Relaxed structures from a DFT study of gaseous ZrCl4(NCMe); name: (acetonitrile)tetrachlorozirconium

They can include metastable forms and fragments. An ion may have rearranged or come apart. Learned potentials proposed many of the starting structures.

The neutral form of ZrCl4(NCMe) (2 C, 4 Cl, 3 H, 1 N and 1 Zr atoms, singlet), relaxed in ωB97X-D3(BJ):
11
pbc="F F F"
Zr -0.685 1.502 -1.656
Cl -0.53 2.985 0.155
Cl -1.351 3.031 -3.29
Cl -2.539 0.069 -1.744
Cl 1.307 0.773 -2.654
C 0.781 -1.708 1.883
C 0.345 -0.784 0.847
N 0.004 -0.058 0.035
H 1.686 -2.219 1.553
H -0.006 -2.44 2.07
H 0.988 -1.152 2.798

The cation of ZrCl4(NCMe) (2 C, 4 Cl, 3 H, 1 N and 1 Zr atoms, charge +1, doublet), relaxed in ωB97X-D3(BJ):
11
pbc="F F F"
Zr -0.618 1.155 -1.731
Cl -0.677 2.942 -0.028
Cl -1.311 3.381 -2.476
Cl -2.414 -0.131 -2.291
Cl 1.206 0.73 -3.027
C 0.779 -1.641 1.964
C 0.361 -0.78 0.876
N 0.03 -0.099 0.017
H 1.454 -2.405 1.574
H -0.103 -2.113 2.403
H 1.293 -1.04 2.718

The anion of ZrCl4(NCMe) (2 C, 4 Cl, 3 H, 1 N and 1 Zr atoms, charge -1, doublet), relaxed in ωB97X-D3(BJ):
11
pbc="F F F"
Zr -1.553 1.755 0.389
Cl -2.256 -0.28 1.505
Cl 0.489 2.201 1.614
Cl -2.579 3.938 0.308
Cl -1.723 1.027 -1.914
C 0.927 -1.103 -0.229
C 1.953 -2.108 -0.493
N 2.761 -2.9 -0.698
H 0.525 -0.717 -1.168
H 0.108 -1.539 0.344
H 1.347 -0.275 0.343

The neutral form of ZrCl3(NCMe) (2 C, 3 Cl, 3 H, 1 N and 1 Zr atoms, doublet), relaxed in ωB97X-D3(BJ):
10
pbc="F F F"
Zr -1.851 1.629 0.326
Cl -2.988 0.571 -1.468
Cl -1.881 3.972 0.038
Cl -1.833 1.095 2.638
C 1.796 -1.531 -0.324
C 0.707 -0.589 -0.124
N -0.148 0.157 0.031
H 2.697 -0.992 -0.62
H 1.981 -2.069 0.608
H 1.519 -2.241 -1.105

The cation of ZrCl3(NCMe) (2 C, 3 Cl, 3 H, 1 N and 1 Zr atoms, charge +1, singlet), relaxed in ωB97X-D3(BJ):
10
pbc="F F F"
Zr -1.88 1.444 0.351
Cl -3.415 0.9 -1.24
Cl -1.096 3.568 0.109
Cl -2.632 1.031 2.46
C 1.894 -1.455 -0.353
C 0.757 -0.586 -0.139
N -0.144 0.103 0.03
H 2.623 -0.938 -0.982
H 2.34 -1.699 0.613
H 1.554 -2.368 -0.849

The anion of ZrCl3(NCMe) (2 C, 3 Cl, 3 H, 1 N and 1 Zr atoms, charge -1, singlet), relaxed in ωB97X-D3(BJ):
10
pbc="F F F"
Zr 1.365 1.411 0.084
Cl 0.352 2.334 2.084
Cl 3.567 0.616 0.619
Cl 1.337 3.188 -1.543
C -1.428 -1.52 -0.07
C -0.415 -0.957 -1.054
N 0.303 -0.014 -0.568
H -1.406 -1.036 0.918
H -2.428 -1.425 -0.508
H -1.246 -2.596 0.037
